Relaxed structures from a DFT study of gaseous furan

They can include metastable forms and fragments. An ion may have rearranged or come apart. Learned potentials proposed many of the starting structures.

The neutral form of the molecule with SMILES c1ccoc1 (4 C, 4 H and 1 O atoms, singlet), relaxed in ωB97X-D3(BJ):
9
pbc="F F F"
C -0.959 0.362 -0.051
C 0.344 0.966 -0.012
C 1.228 -0.055 0.055
O 0.577 -1.249 0.061
C -0.752 -0.974 -0.005
H -1.913 0.862 -0.106
H 0.581 2.019 -0.033
H 2.304 -0.104 0.102
H -1.411 -1.827 -0.01

The cation of the molecule with SMILES c1ccoc1 (4 C, 4 H and 1 O atoms, charge +1, doublet), relaxed in ωB97X-D3(BJ):
9
pbc="F F F"
C -0.696 -0.739 -0.162
C 0.681 -0.756 -0.14
C 1.083 0.568 0.135
O 0.013 1.367 0.277
C -1.072 0.595 0.1
H -1.377 -1.558 -0.34
H 1.347 -1.593 -0.297
H 2.055 1.032 0.247
H -2.035 1.085 0.179

The neutral form of the molecule with SMILES [c]1ccoc1 (4 C, 3 H and 1 O atoms, doublet), relaxed in ωB97X-D3(BJ):
8
pbc="F F F"
C 0.278 -1.058 0.606
C -0.954 -0.375 0.392
C -0.593 0.71 -0.338
O 0.745 0.731 -0.575
C 1.28 -0.382 0.021
H -1.945 -0.641 0.721
H -1.155 1.533 -0.751
H 2.343 -0.518 -0.076

The cation of the molecule with SMILES [c]1ccoc1 (4 C, 3 H and 1 O atoms, charge +1, triplet), relaxed in ωB97X-D3(BJ):
8
pbc="F F F"
C 0.229 -1.068 0.608
C -0.955 -0.416 0.398
C -0.577 0.714 -0.341
O 0.768 0.744 -0.566
C 1.283 -0.341 0.008
H -1.957 -0.673 0.709
H -1.144 1.54 -0.754
H 2.352 -0.499 -0.062

The anion of the molecule with SMILES [c]1ccoc1 (4 C, 3 H and 1 O atoms, charge -1, singlet), relaxed in ωB97X-D3(BJ):
8
pbc="F F F"
C 0.331 -0.964 0.917
C -0.897 -0.48 0.273
C -0.61 0.535 -0.583
O 0.721 0.795 -0.585
C 1.246 -0.142 0.342
H -1.901 -0.861 0.439
H -1.211 1.153 -1.239
H 2.321 -0.036 0.436
